Relaxed point defects in ScMg2Zn (F-43m)

Each is one defect in a periodic cell, named by the atoms that it adds and removes. Nearby atoms may have rearranged, and its site needn't be the most stable one. Unless it was free, the lattice is the bulk crystal's, which may come from another functional.

One Sc vacancy (Mg24Sc11Zn12), relaxed in r2SCAN:
47
Lattice="0 6.7918 -6.7918 0 -6.7918 -6.7918 -10.1876 0 10.1876" pbc="T T T"
Mg -1.783 1.715 -8.517
Zn -1.732 -1.639 -8.436
Mg 0 -3.216 -6.792
Mg -3.419 0.004 -6.803
Sc 0 0.002 -6.792
Mg 0 3.224 -6.792
Sc -3.273 3.526 -6.639
Mg -1.119 5.651 -5.639
Zn -1.676 -5.058 -5.053
Zn -4.955 -1.731 -5.101
Mg -1.791 -1.723 -5.07
Zn -1.728 1.639 -5.149
Mg -5.066 1.736 -5.121
Mg -0.006 -0.001 -3.571
Sc -3.313 6.642 -3.525
Mg -3.411 -3.41 -3.391
Mg -6.617 -0.009 -3.408
Mg -3.298 3.39 -3.385
Sc -0.181 3.403 -3.406
Sc -3.317 0.125 -3.285
Sc -6.859 3.287 -3.273
Mg -9.026 1.179 -2.226
Zn -5.094 -5.07 -1.698
Mg -5.094 -1.774 -1.698
Zn -8.502 -1.73 -1.663
Zn -1.686 -1.73 -1.733
Zn -5.094 1.722 -1.698
Mg -5.094 5.081 -1.698
Mg -1.161 1.179 -1.17
Sc -6.871 0.125 -0.111
Sc -3.329 3.287 -0.122
Mg -6.777 -3.41 -0.005
Mg -3.571 -0.009 0.012
Sc -10.007 3.403 0.01
Mg -6.89 3.39 -0.011
Sc -6.875 6.642 0.129
Mg -10.182 -0.001 0.175
Zn -8.512 -5.058 1.657
Mg -8.397 -1.723 1.674
Zn -5.232 -1.731 1.705
Mg -5.121 1.736 1.726
Zn -8.46 1.639 1.753
Mg -9.069 5.651 2.243
Sc -6.914 3.526 3.243
Mg -6.769 0.004 3.407
Zn -8.456 -1.639 5.04
Mg -8.405 1.715 5.121

One Mg vacancy (Mg23Sc12Zn12), relaxed in r2SCAN:
47
Lattice="0 6.7918 -6.7918 0 -6.7918 -6.7918 -10.1876 0 10.1876" pbc="T T T"
Sc -3.342 0.01 -10.158
Mg -0.01 -0.075 -10.118
Mg -1.614 1.832 -8.574
Zn -1.758 -1.701 -8.491
Mg -0.031 -3.325 -6.866
Sc -3.396 -3.368 -6.792
Sc -0.033 -0.057 -6.845
Mg -3.396 0.015 -6.792
Sc -3.396 3.359 -6.792
Sc -6.759 -0.057 -6.739
Mg -0.002 3.353 -6.739
Mg -1.626 5.16 -5.202
Zn -1.786 -5.084 -5.094
Zn -5.034 -1.701 -5.092
Zn -1.685 1.695 -5.094
Mg -1.658 -1.778 -4.964
Mg -5.178 1.832 -5.01
Mg -6.782 -0.075 -3.465
Mg -3.493 -3.394 -3.376
Sc -3.45 0.01 -3.426
Mg -0.025 0.047 -3.434
Mg -3.299 3.398 -3.416
Sc -9.844 0.349 -3.06
Sc -7.165 3.039 -3.028
Mg -5.134 5.014 -1.828
Zn -5.107 -5.097 -1.698
Zn -8.49 -1.776 -1.698
Zn -1.648 -1.701 -1.701
Zn -5.006 1.707 -1.698
Mg -5.166 -1.632 -1.589
Mg -1.669 1.596 -1.638
Sc -9.814 3.039 -0.367
Sc -7.135 0.349 -0.336
Mg -6.79 -3.439 -0.053
Mg -3.396 -0.017 0
Sc -10.18 -3.346 0.052
Mg -6.761 3.466 0.074
Zn -8.48 -5.1 1.611
Mg -5.123 1.596 1.638
Mg -8.233 -1.698 1.712
Zn -5.144 -1.701 1.701
Mg -8.746 5.094 1.684
Zn -8.499 1.692 1.785
Sc -6.8 3.446 3.344
Mg -6.767 0.047 3.434
Zn -8.49 -1.599 5.094
Mg -8.49 1.673 5.094

One Zn vacancy (Mg24Sc12Zn11), relaxed in r2SCAN:
47
Lattice="0 6.7918 -6.7918 0 -6.7918 -6.7918 -10.1876 0 10.1876" pbc="T T T"
Sc -3.387 0.007 -10.178
Mg 0 -0.006 -10.188
Sc 0 3.378 -10.188
Zn -1.693 -1.698 -8.49
Mg -1.702 1.697 -8.488
Sc 0 -6.776 -6.789
Sc -3.423 -3.375 -6.773
Mg -0.008 -3.4 -6.802
Sc -6.771 -0.019 -6.773
Mg -3.408 -0.014 -6.777
Sc 0 0.016 -6.795
Sc -3.382 3.389 -6.801
Zn -1.689 -5.094 -5.094
Mg -1.667 -1.697 -5.095
Mg -5.094 1.727 -5.094
Zn -1.695 1.7 -5.094
Mg -1.69 5.094 -5.093
Sc -6.765 -3.375 -3.415
Mg -3.402 -3.381 -3.409
Mg -6.78 -0.014 -3.41
Sc -3.417 -0.019 -3.415
Mg 0 0.015 -3.396
Sc -6.806 3.389 -3.387
Mg -3.389 3.401 -3.399
Sc 0 3.384 -3.396
Zn -5.102 -5.094 -1.697
Zn -8.495 -1.698 -1.698
Mg -5.094 -1.697 -1.671
Zn -1.67 -1.698 -1.697
Mg -8.486 1.697 -1.699
Zn -5.085 1.698 -1.699
Mg -1.725 1.7 -1.699
Mg -5.094 5.094 -1.725
Mg -6.798 -3.391 0.004
Sc -6.801 0.007 -0.009
Mg -3.384 -0.005 0.003
Mg -6.785 3.41 0.013
Zn -8.493 -5.092 1.698
Mg -8.498 -1.698 1.697
Zn -5.094 -1.699 1.698
Zn -8.499 1.698 1.698
Mg -5.094 1.669 1.698
Mg -8.521 5.095 1.7
Mg -6.803 -0.005 3.393
Mg -10.18 3.392 3.406
Zn -8.517 -1.698 5.093
Mg -8.463 1.7 5.095
